Relaxed structures from a DFT study of Ta on Ru's site at the antiphase boundary on (110) in RuAl (Pm-3m)

They can include metastable forms and reference structures, such as a clean host or a free molecule. Learned potentials proposed many of the starting structures, and made any amorphous part.

A guest at one site (Al66Ru65Ta), relaxed in r2SCAN:
132
Lattice="0 8.4377 0 -8.9495 0 0 -1.4916 0.5593 23.3739" pbc="T T T"
Ru -8.94 1.809 0.938
Ru -5.964 1.81 0.935
Ru -2.968 1.81 0.935
Al -4.467 3.918 0.947
Al -1.477 3.92 0.95
Ru -8.94 6.028 0.939
Ru -5.955 6.027 0.943
Ru -2.975 6.028 0.942
Al -7.455 8.138 0.943
Al -4.467 8.14 0.942
Al -1.477 8.138 0.941
Al -7.455 3.92 0.95
Al -4.465 1.809 3.011
Al -1.477 6.029 3.05
Ru -5.962 8.14 3.042
Ru -2.966 8.14 3.041
Al -7.463 1.812 3.051
Al -1.466 1.812 3.051
Ru -8.94 3.925 3.064
Ru -5.958 3.92 3.053
Ru -2.97 3.92 3.052
Al -7.453 6.029 3.051
Al -4.465 6.032 3.058
Ru -8.939 8.137 3.054
Ru -5.932 1.817 5.113
Ru -2.998 1.816 5.112
Al -4.466 8.121 5.138
Ru -8.939 1.817 5.181
Al -7.459 3.914 5.188
Al -4.465 3.937 5.169
Al -1.472 3.913 5.188
Ru -8.94 6.025 5.176
Ru -5.973 6.026 5.152
Ru -2.953 6.027 5.152
Al -7.454 8.141 5.167
Al -1.474 8.142 5.166
Al -7.344 1.773 7.155
Al -4.466 1.801 7.227
Al -1.587 1.773 7.152
Al -4.466 6.005 7.227
Ru -5.962 3.92 7.285
Ru -2.969 3.92 7.285
Al -7.457 6.018 7.263
Al -1.473 6.017 7.264
Ru -5.94 8.109 7.253
Ru -2.99 8.108 7.252
Ru -8.94 8.178 7.373
Ru -8.94 3.804 7.502
Al -4.464 3.923 9.315
Al -7.352 8.087 9.314
Al -1.577 8.084 9.312
Al -4.464 8.217 9.312
Ru -5.971 1.812 9.418
Ru -2.953 1.811 9.414
Ta -8.945 1.939 9.407
Al -7.306 4.088 9.416
Al -1.624 4.092 9.417
Ru -8.938 6.069 9.484
Ru -5.892 6.072 9.479
Ru -3.037 6.072 9.482
Ru -7.449 2.367 11.544
Ru -1.49 2.365 11.545
Ru -4.473 2.362 11.551
Ru -7.457 6.584 11.588
Ru -4.47 6.599 11.592
Ru -1.482 6.585 11.59
Al -8.945 4.446 11.726
Al -5.964 8.689 11.732
Al -2.979 8.692 11.731
Al -5.941 4.479 11.767
Al -3 4.477 11.766
Al -8.944 8.673 11.785
Al -8.945 2.383 13.764
Al -5.96 2.386 13.78
Al -2.979 2.387 13.781
Ru -7.458 4.497 13.775
Ru -4.47 4.494 13.788
Ru -1.482 4.497 13.775
Al -8.944 6.605 13.803
Al -5.961 6.607 13.804
Al -2.979 6.606 13.805
Ru -7.446 8.712 13.78
Ru -4.469 8.716 13.773
Ru -1.492 8.711 13.778
Ru -7.455 2.376 15.878
Ru -4.472 2.376 15.886
Ru -1.486 2.376 15.88
Al -8.945 4.485 15.893
Al -5.967 4.486 15.894
Al -2.974 4.486 15.893
Ru -7.456 6.594 15.897
Ru -4.472 6.593 15.896
Ru -1.486 6.594 15.898
Al -8.945 8.708 15.889
Al -5.959 8.706 15.892
Al -2.982 8.706 15.891
Al -8.944 2.376 17.986
Al -5.966 2.375 17.988
Al -2.977 2.375 17.987
Ru -7.454 4.485 18.004
Ru -4.472 4.484 18.002
Ru -1.489 4.485 18.003
Al -8.945 6.594 17.998
Al -5.962 6.595 17.996
Al -2.98 6.595 17.995
Ru -7.455 8.704 18
Ru -4.472 8.706 18.002
Ru -1.488 8.705 17.999
Ru -7.454 2.377 20.1
Ru -4.471 2.377 20.1
Ru -1.487 2.377 20.098
Al -8.944 4.485 20.109
Al -5.961 4.485 20.11
Al -2.979 4.485 20.109
Ru -7.454 6.596 20.105
Ru -4.469 6.596 20.103
Ru -1.487 6.596 20.103
Al -8.944 8.705 20.105
Al -5.962 8.705 20.108
Al -2.978 8.705 20.106
Al -8.946 2.373 22.204
Al -5.96 2.373 22.207
Al -2.973 2.373 22.204
Ru -7.452 4.482 22.216
Ru -4.467 4.482 22.216
Ru -1.485 4.484 22.212
Al -8.942 6.591 22.209
Al -5.96 6.592 22.208
Al -2.977 6.592 22.21
Ru -7.452 8.702 22.212
Ru -4.468 8.701 22.212
Ru -1.484 8.7 22.207

A guest at one site (Al66Ru65Ta), relaxed in r2SCAN:
132
Lattice="0 8.4377 0 -8.9495 0 0 -1.4916 0.5593 23.3739" pbc="T T T"
Ru -8.939 1.822 0.948
Ru -5.958 1.816 0.935
Ru -2.973 1.817 0.935
Al -7.456 3.926 0.944
Al -1.475 3.926 0.943
Ru -8.939 6.029 0.947
Ru -5.957 6.033 0.934
Ru -2.973 6.033 0.934
Al -7.461 8.144 0.92
Al -4.466 8.145 0.851
Al -1.47 8.145 0.92
Al -4.467 3.925 0.951
Ru -5.981 3.929 3.042
Ru -2.947 3.929 3.041
Ru -8.94 8.147 3.033
Ru -5.896 8.148 2.959
Ru -3.033 8.147 2.96
Al -7.448 1.815 3.062
Al -1.482 1.814 3.061
Al -4.465 1.86 3.056
Ru -8.939 3.928 3.08
Al -7.447 6.043 3.062
Al -4.466 6 3.056
Al -1.482 6.043 3.061
Al -7.282 8.148 4.954
Al -1.649 8.148 4.956
Al -4.466 3.93 5.129
Ru -5.953 1.829 5.165
Ru -2.978 1.83 5.164
Al -7.454 3.931 5.172
Al -1.478 3.93 5.172
Ru -5.952 6.036 5.167
Ru -2.98 6.035 5.165
Al -4.466 8.15 5.156
Ru -8.941 1.66 5.316
Ru -8.941 6.196 5.309
Ta -8.938 8.154 7.101
Al -4.466 1.77 7.256
Al -1.589 1.949 7.296
Al -7.342 1.951 7.296
Ru -8.941 3.925 7.287
Ru -5.903 3.929 7.292
Ru -3.029 3.928 7.293
Al -7.353 5.905 7.293
Al -1.58 5.907 7.292
Al -4.466 6.081 7.263
Ru -6.098 8.143 7.286
Ru -2.837 8.144 7.284
Al -7.437 3.954 9.333
Al -1.49 3.955 9.333
Al -4.465 8.168 9.287
Ru -8.936 1.799 9.436
Al -4.464 3.971 9.361
Ru -8.939 6.092 9.431
Ru -5.935 1.834 9.49
Ru -2.988 1.834 9.49
Ru -5.952 6.057 9.491
Ru -2.977 6.059 9.491
Al -7.402 8.193 9.456
Al -1.526 8.192 9.454
Ru -7.459 2.349 11.568
Ru -1.484 2.349 11.57
Ru -4.47 2.359 11.585
Ru -7.461 6.578 11.58
Ru -4.472 6.564 11.589
Ru -1.485 6.578 11.583
Al -8.946 4.456 11.739
Al -5.97 4.45 11.747
Al -2.972 4.45 11.748
Al -8.946 8.676 11.767
Al -5.947 8.671 11.764
Al -2.994 8.67 11.764
Al -8.943 2.374 13.795
Al -5.966 2.376 13.797
Al -2.974 2.376 13.798
Ru -7.455 4.482 13.775
Ru -4.47 4.481 13.775
Ru -1.483 4.482 13.776
Al -8.944 6.594 13.803
Al -5.962 6.59 13.802
Al -2.977 6.591 13.802
Ru -7.451 8.702 13.784
Ru -4.47 8.702 13.786
Ru -1.487 8.702 13.785
Ru -7.454 2.366 15.892
Ru -4.47 2.365 15.89
Ru -1.486 2.367 15.892
Al -8.943 4.477 15.892
Al -5.961 4.477 15.89
Al -2.981 4.477 15.889
Ru -7.453 6.583 15.893
Ru -4.471 6.584 15.893
Ru -1.487 6.582 15.893
Al -8.943 8.696 15.893
Al -5.963 8.696 15.897
Al -2.978 8.696 15.894
Al -8.944 2.371 17.992
Al -5.962 2.37 17.994
Al -2.979 2.371 17.991
Ru -7.453 4.48 18.001
Ru -4.471 4.48 18
Ru -1.488 4.48 17.998
Al -8.944 6.589 17.993
Al -5.962 6.589 17.994
Al -2.979 6.589 17.993
Ru -7.455 8.699 18
Ru -4.471 8.7 17.999
Ru -1.487 8.699 17.996
Ru -7.455 2.376 20.103
Ru -4.469 2.376 20.102
Ru -1.487 2.378 20.1
Al -8.944 4.484 20.103
Al -5.96 4.483 20.105
Al -2.979 4.484 20.104
Ru -7.455 6.593 20.103
Ru -4.469 6.594 20.102
Ru -1.487 6.591 20.099
Al -8.95 8.702 20.092
Al -5.962 8.703 20.095
Al -2.971 8.702 20.092
Al -8.949 2.376 22.211
Al -5.96 2.374 22.205
Al -2.97 2.376 22.212
Ru -7.449 4.484 22.209
Ru -4.469 4.483 22.21
Ru -1.484 4.484 22.203
Al -8.948 6.591 22.211
Al -5.959 6.594 22.204
Al -2.97 6.591 22.211
Ru -7.462 8.702 22.185
Ru -4.457 8.702 22.184
Ru -1.484 8.702 22.195

A guest at one site (Al66Ru65Ta), relaxed in r2SCAN:
132
Lattice="0 8.4377 0 -8.9495 0 0 -1.4916 0.5593 23.3739" pbc="T T T"
Ru -8.94 1.815 0.916
Ru -5.908 1.814 0.867
Ru -3.023 1.814 0.868
Al -4.466 3.956 0.938
Ru -5.977 6.033 0.932
Ru -2.952 6.034 0.93
Al -4.466 8.113 0.937
Al -7.454 3.924 0.954
Al -1.478 3.923 0.952
Ru -8.94 6.034 0.97
Al -7.455 8.146 0.954
Al -1.477 8.146 0.953
Al -7.321 1.817 2.869
Al -1.608 1.816 2.868
Ru -5.948 3.928 3.047
Ru -2.98 3.927 3.047
Al -4.464 6.035 3.007
Ru -5.947 8.142 3.046
Ru -2.982 8.142 3.045
Al -4.466 1.817 3.06
Al -7.454 6.035 3.064
Al -1.477 6.035 3.064
Ru -8.941 3.798 3.174
Ru -8.94 8.274 3.176
Ta -8.942 1.808 5.102
Ru -6.136 1.816 5.167
Ru -2.792 1.817 5.164
Al -4.466 3.855 5.163
Al -7.347 4.072 5.175
Al -1.584 4.072 5.176
Ru -8.94 6.039 5.169
Ru -5.877 6.035 5.166
Ru -3.053 6.034 5.168
Al -7.338 7.993 5.174
Al -1.594 7.992 5.174
Al -4.465 8.209 5.165
Al -4.466 1.808 7.246
Ru -8.94 3.841 7.201
Ru -8.94 8.232 7.193
Ru -5.947 3.919 7.297
Ru -2.986 3.918 7.295
Al -7.45 6.029 7.259
Al -4.466 6.029 7.305
Al -1.482 6.03 7.26
Ru -5.95 8.141 7.3
Ru -2.983 8.141 7.299
Al -7.363 1.814 7.408
Al -1.57 1.814 7.408
Al -7.458 3.944 9.312
Al -1.473 3.944 9.311
Al -4.464 3.956 9.341
Al -7.462 8.16 9.313
Al -4.464 8.156 9.339
Al -1.468 8.159 9.313
Ru -8.942 1.822 9.498
Ru -5.937 1.827 9.525
Ru -2.992 1.827 9.526
Ru -8.94 6.032 9.464
Ru -5.971 6.043 9.488
Ru -2.959 6.043 9.488
Ru -7.451 2.361 11.596
Ru -4.471 2.363 11.617
Ru -1.489 2.361 11.599
Ru -7.457 6.578 11.576
Ru -4.472 6.571 11.582
Ru -1.487 6.578 11.578
Al -8.945 4.458 11.729
Al -5.965 4.455 11.74
Al -2.976 4.454 11.739
Al -8.945 8.675 11.737
Al -5.964 8.665 11.741
Al -2.977 8.666 11.742
Al -8.942 2.384 13.803
Al -5.965 2.384 13.808
Al -2.976 2.384 13.808
Ru -7.455 4.494 13.773
Ru -4.47 4.493 13.776
Ru -1.484 4.493 13.772
Al -8.943 6.603 13.795
Al -5.963 6.602 13.797
Al -2.977 6.602 13.797
Ru -7.453 8.709 13.773
Ru -4.47 8.709 13.773
Ru -1.485 8.709 13.774
Ru -7.455 2.374 15.892
Ru -4.47 2.374 15.891
Ru -1.487 2.374 15.889
Al -8.944 4.486 15.887
Al -5.963 4.485 15.888
Al -2.978 4.486 15.886
Ru -7.453 6.593 15.89
Ru -4.471 6.593 15.89
Ru -1.487 6.593 15.889
Al -8.943 8.704 15.887
Al -5.962 8.705 15.888
Al -2.979 8.704 15.887
Al -8.949 2.376 17.982
Al -5.962 2.377 17.984
Al -2.975 2.376 17.981
Ru -7.455 4.488 17.999
Ru -4.47 4.487 17.998
Ru -1.488 4.488 17.995
Al -8.945 6.595 17.991
Al -5.962 6.594 17.993
Al -2.979 6.595 17.99
Ru -7.454 8.704 18
Ru -4.471 8.704 17.999
Ru -1.488 8.703 17.994
Ru -7.461 2.379 20.081
Ru -4.462 2.379 20.08
Ru -1.487 2.379 20.088
Al -8.949 4.489 20.103
Al -5.961 4.488 20.101
Al -2.972 4.488 20.104
Ru -7.453 6.599 20.102
Ru -4.469 6.598 20.102
Ru -1.486 6.598 20.096
Al -8.95 8.706 20.104
Al -5.961 8.706 20.102
Al -2.972 8.706 20.103
Al -5.958 2.376 22.135
Al -8.951 2.376 22.187
Al -2.968 2.377 22.187
Ru -7.454 4.486 22.202
Ru -4.465 4.488 22.202
Ru -1.484 4.491 22.21
Al -8.951 6.595 22.213
Al -5.96 6.595 22.214
Al -2.965 6.595 22.213
Ru -7.453 8.703 22.203
Ru -4.464 8.702 22.202
Ru -1.484 8.7 22.211

A guest at one site (Al66Ru65Ta), relaxed in r2SCAN:
132
Lattice="0 8.4377 0 -8.9495 0 0 -1.4916 0.5593 23.3739" pbc="T T T"
Ru -6.145 1.813 0.947
Ru -2.781 1.815 0.942
Al -4.467 3.847 0.944
Al -7.341 4.078 0.942
Al -1.59 4.08 0.943
Ru -8.94 6.032 0.948
Ru -5.865 6.034 0.944
Ru -3.066 6.034 0.946
Al -7.346 7.991 0.944
Al -1.586 7.99 0.945
Al -4.466 8.223 0.943
Ta -8.943 1.82 0.952
Ru -8.939 3.806 2.942
Ru -8.937 8.249 2.949
Al -4.464 1.814 3.049
Ru -5.947 3.923 3.062
Ru -2.982 3.923 3.06
Al -7.452 6.032 3.056
Al -4.465 6.031 3.117
Al -1.477 6.032 3.057
Ru -5.946 8.139 3.062
Ru -2.983 8.14 3.06
Al -7.344 1.811 3.229
Al -1.586 1.81 3.229
Ru -8.94 6.034 5.148
Ru -8.94 1.815 5.197
Ru -5.914 1.814 5.226
Ru -3.017 1.814 5.226
Al -7.454 3.92 5.159
Al -4.465 3.948 5.176
Al -1.478 3.919 5.158
Ru -5.976 6.034 5.18
Ru -2.955 6.033 5.179
Al -7.453 8.143 5.16
Al -4.465 8.114 5.178
Al -1.478 8.143 5.159
Al -7.452 1.804 7.279
Al -4.466 1.805 7.322
Al -1.481 1.804 7.279
Ru -8.942 3.919 7.285
Ru -5.961 3.917 7.294
Ru -2.973 3.917 7.294
Al -7.456 6.023 7.261
Al -4.465 6.023 7.262
Al -1.477 6.023 7.261
Ru -8.941 8.13 7.285
Ru -5.959 8.133 7.296
Ru -2.973 8.133 7.295
Al -7.452 3.949 9.322
Al -1.478 3.95 9.322
Al -4.465 3.951 9.326
Al -7.452 8.167 9.324
Al -4.465 8.165 9.328
Al -1.478 8.167 9.323
Ru -8.939 1.826 9.487
Ru -5.96 1.825 9.493
Ru -2.969 1.825 9.494
Ru -8.939 6.045 9.482
Ru -5.957 6.044 9.482
Ru -2.972 6.044 9.482
Ru -7.456 2.365 11.581
Ru -4.471 2.366 11.582
Ru -1.487 2.366 11.581
Ru -7.453 6.582 11.577
Ru -4.471 6.584 11.576
Ru -1.486 6.582 11.575
Al -8.944 4.461 11.732
Al -5.963 4.46 11.733
Al -2.979 4.461 11.731
Al -8.944 8.677 11.732
Al -5.963 8.677 11.735
Al -2.979 8.677 11.733
Al -8.948 2.386 13.784
Al -5.962 2.386 13.787
Al -2.974 2.385 13.784
Ru -7.453 4.494 13.768
Ru -4.469 4.494 13.768
Ru -1.487 4.496 13.765
Al -8.943 6.604 13.788
Al -5.961 6.604 13.79
Al -2.979 6.604 13.788
Ru -7.453 8.712 13.768
Ru -4.469 8.712 13.768
Ru -1.486 8.709 13.765
Ru -7.46 2.376 15.869
Ru -4.465 2.376 15.869
Ru -1.488 2.377 15.874
Al -8.949 4.489 15.882
Al -5.962 4.487 15.882
Al -2.974 4.489 15.882
Ru -7.453 6.595 15.884
Ru -4.47 6.595 15.885
Ru -1.487 6.596 15.876
Al -8.949 8.706 15.883
Al -5.962 8.707 15.882
Al -2.974 8.706 15.882
Al -5.962 2.377 17.927
Al -8.953 2.376 17.967
Al -2.971 2.377 17.968
Ru -7.458 4.488 17.99
Ru -4.467 4.489 17.99
Ru -1.487 4.491 17.994
Al -8.955 6.596 17.987
Al -5.963 6.595 17.991
Al -2.967 6.595 17.987
Ru -7.457 8.705 17.99
Ru -4.468 8.704 17.99
Ru -1.488 8.701 17.994
Ru -7.413 2.379 20.035
Ru -4.511 2.378 20.036
Ru -1.486 2.379 20.07
Al -8.954 4.485 20.114
Al -5.961 4.513 20.095
Al -2.968 4.485 20.112
Ru -7.473 6.597 20.084
Ru -4.449 6.598 20.084
Ru -1.486 6.597 20.115
Al -8.953 8.707 20.114
Al -5.962 8.68 20.096
Al -2.967 8.707 20.113
Al -8.844 2.375 22.045
Al -3.074 2.375 22.04
Al -5.961 2.375 22.218
Ru -7.441 4.486 22.2
Ru -4.477 4.485 22.2
Al -8.949 6.594 22.212
Al -5.959 6.595 22.152
Al -2.971 6.595 22.213
Ru -7.442 8.702 22.201
Ru -4.475 8.703 22.2
Ru -1.485 4.38 22.315
Ru -1.485 8.807 22.315

A guest at one site (Al66Ru65Ta), relaxed in r2SCAN:
132
Lattice="0 8.4377 0 -8.9495 0 0 -1.4916 0.5593 23.3739" pbc="T T T"
Ru -5.956 1.702 0.838
Ru -5.956 6.138 0.841
Al -7.441 3.922 0.945
Al -4.473 3.922 0.944
Al -1.482 8.142 0.934
Ru -8.948 1.814 0.956
Ru -2.965 1.813 0.957
Al -1.483 3.922 1.004
Ru -8.95 6.029 0.957
Ru -2.964 6.029 0.958
Al -7.553 8.14 1.113
Al -4.363 8.14 1.116
Al -7.44 1.81 3.05
Al -4.474 1.81 3.05
Ru -5.956 3.922 3.041
Al -7.439 6.035 3.05
Al -1.481 1.843 3.067
Ru -8.917 3.922 3.07
Ru -2.996 3.922 3.072
Al -4.474 6.036 3.051
Al -1.481 6.003 3.068
Ru -8.985 8.141 3.12
Ru -5.957 8.142 3.084
Ru -2.926 8.142 3.119
Ru -8.937 1.817 5.17
Ru -5.956 1.819 5.167
Ru -2.977 1.817 5.17
Al -7.439 3.923 5.171
Al -4.476 3.923 5.171
Al -1.481 3.923 5.166
Ru -8.937 6.034 5.17
Ru -5.957 6.031 5.167
Ru -2.976 6.033 5.17
Al -7.442 8.142 5.188
Al -4.472 8.141 5.187
Al -1.482 8.142 5.233
Al -7.445 1.807 7.261
Al -4.469 1.807 7.261
Al -1.483 1.806 7.262
Ru -8.942 3.917 7.287
Ru -5.957 3.917 7.293
Ru -2.973 3.917 7.286
Al -7.445 6.024 7.261
Al -4.47 6.023 7.26
Al -1.482 6.025 7.262
Ru -8.935 8.135 7.303
Ru -5.958 8.135 7.297
Ru -2.98 8.135 7.304
Al -7.449 3.952 9.322
Al -4.463 3.951 9.323
Al -1.482 3.952 9.321
Al -7.444 8.171 9.33
Al -4.469 8.171 9.332
Al -1.481 8.17 9.33
Ru -8.939 1.829 9.476
Ru -5.956 1.83 9.478
Ru -2.973 1.828 9.477
Ru -8.938 6.045 9.476
Ru -5.956 6.045 9.478
Ru -2.974 6.046 9.476
Ru -7.454 2.364 11.572
Ru -4.472 2.364 11.573
Ru -1.487 2.363 11.573
Ru -7.454 6.58 11.572
Ru -4.472 6.58 11.574
Ru -1.488 6.581 11.573
Al -8.947 4.458 11.727
Al -5.961 4.458 11.727
Al -2.978 4.458 11.729
Al -8.941 8.676 11.718
Al -5.967 8.677 11.72
Al -2.98 8.677 11.72
Ru -4.475 8.712 13.747
Ru -1.481 8.712 13.746
Al -8.94 2.386 13.79
Al -5.965 2.386 13.789
Al -2.978 2.385 13.788
Ru -7.453 4.493 13.756
Ru -4.468 4.493 13.763
Ru -1.487 4.493 13.764
Al -8.941 6.603 13.789
Al -5.965 6.603 13.789
Al -2.978 6.604 13.788
Ru -7.453 8.712 13.753
Al -2.978 8.705 15.817
Ru -7.453 2.379 15.883
Ru -4.473 2.376 15.88
Ru -1.485 2.376 15.88
Al -8.934 4.486 15.878
Al -5.972 4.486 15.879
Al -2.979 4.487 15.884
Ru -7.454 6.59 15.883
Ru -4.473 6.593 15.88
Ru -1.484 6.592 15.88
Al -8.938 8.706 15.863
Al -5.968 8.705 15.862
Ru -4.425 8.706 17.93
Ru -1.534 8.705 17.931
Al -8.936 2.374 17.999
Al -5.971 2.374 18
Al -2.979 2.407 17.982
Ru -7.454 4.487 18.009
Ru -4.493 4.487 17.98
Ru -1.465 4.487 17.978
Al -8.936 6.599 18
Al -5.971 6.599 18
Al -2.98 6.566 17.983
Ru -7.454 8.705 17.966
Al -9.047 8.707 19.934
Al -5.858 8.707 19.937
Al -2.977 4.488 20.046
Ru -4.46 2.381 20.093
Ru -1.496 2.381 20.092
Al -8.937 4.488 20.106
Al -5.969 4.487 20.105
Ru -4.462 6.595 20.093
Ru -1.496 6.596 20.092
Al -2.979 8.705 20.116
Ru -7.454 2.271 20.209
Ru -7.454 6.707 20.211
Al -2.976 2.299 22.212
Al -9.049 2.526 22.211
Al -5.853 2.526 22.21
Ru -7.451 4.484 22.212
Ru -4.379 4.485 22.211
Ru -1.573 4.484 22.213
Al -9.049 6.443 22.213
Al -5.853 6.442 22.213
Al -2.976 6.669 22.212
Ru -10.252 8.703 22.21
Ta -7.451 8.703 22.212
Ru -4.65 8.703 22.214
